Relaxed structures from a DFT study of a free-standing (101) film of 2 cation layers cut from tetragonal (P42/nmc) Hf0.5Zr0.5O2; indexed on a 3.6 × 3.6 × 5.2 Å cell, Hf and Zr in alternate planes, with 4 × (O replaced by 2 F) on each face per 45 Å² cell

They can include metastable forms, forms that only their symmetry keeps from distorting, and reference structures, such as a clean host or a free molecule. Many lattices were held, and may come from another functional. Learned potentials proposed many of the starting structures, and made any amorphous part.

A film (16 F, 4 Hf, 8 O and 4 Zr atoms), relaxed in r2SCAN+rVV10:
32
Lattice="7.1594 0 0 3.5797 6.2971 0 0 0 21.4" pbc="T T F"
F 2.179 1.251 7.045
F 6.529 4.559 6.991
F 4.918 0.039 7.635
F 4.372 2.983 7.947
O 9.076 3.6 8.312
F 4.099 5.996 8.318
O 6.849 2.303 8.655
Hf 7.34 4.503 8.67
Zr 1.604 1.598 8.804
Zr 5.129 1.411 9.11
F 3.081 0.106 9.167
Hf 3.461 4.379 9.347
F 5.538 4.273 9.731
O 9.014 5.668 9.903
O 3.401 2.354 10.103
F 0.959 0.654 10.648
F 7.94 3.352 10.675
O 5.571 1.583 11.238
O 3.527 4.534 11.429
F 6.989 5.961 11.594
Zr 9.082 5.824 11.995
Hf 3.852 2.52 12.213
F 5.866 3.806 12.179
Hf 7.36 2.328 12.47
O 2.111 1.667 12.66
Zr 5.217 5.733 12.725
O 7.051 0.336 13.017
F 8.387 4.206 13.015
F 4.563 0.971 13.386
F 4.013 3.855 13.708
F 6.772 2.634 14.236
F 6.009 5.671 14.409
